Relaxed crystal structures

Rb2KScF6 (I4/m), relaxed in PBE:
{"group": "I4/m", "cell": {"a": 6.422, "c": 9.285}, "sites": [["Rb", "4d", 0, 0.5, 0.25], ["K", "2a", 0, 0, 0], ["Sc", "2b", 0, 0, 0.5], ["F", "4e", 0, 0, 0.2801], ["F", "8h", 0.2262, 0.3397, 0]]}

KCaAlF6 (P42/mmc), relaxed in PBE:
{"group": "P4_2/mmc", "cell": {"a": 5.8, "c": 8.234}, "sites": [["K", "2e", 0, 0, 0.25], ["Al", "2c", 0, 0.5, 0], ["Ca", "2d", 0, 0.5, 0.5], ["F", "4i", 0, 0.5, 0.2235], ["F", "8q", 0.2163, 0.2674, 0]]}

KLiHfF6 (P42/mmc), relaxed in PBE:
{"group": "P4_2/mmc", "cell": {"a": 5.805, "c": 8.436}, "sites": [["K", "2e", 0, 0, 0.25], ["Hf", "2c", 0, 0.5, 0], ["Li", "2d", 0, 0.5, 0.5], ["F", "4i", 0, 0.5, 0.2394], ["F", "8q", 0.2357, 0.2433, 0]]}

KBF4 (I41/a), relaxed in PBE:
{"group": "I4_1/a", "origin": 1, "cell": {"a": 5.177, "c": 13.092}, "sites": [["K", "4b", 0, 0, 0.5], ["B", "4a", 0, 0, 0], ["F", "16f", 0.2192, 0.0494, 0.0616]]}

KNaSiF6 (P42/mmc), relaxed in PBE:
{"group": "P4_2/mmc", "cell": {"a": 5.694, "c": 8.24}, "sites": [["K", "2e", 0, 0, 0.25], ["Si", "2c", 0, 0.5, 0], ["Na", "2d", 0, 0.5, 0.5], ["F", "4i", 0, 0.5, 0.2087], ["F", "8q", 0.2096, 0.2827, 0]]}
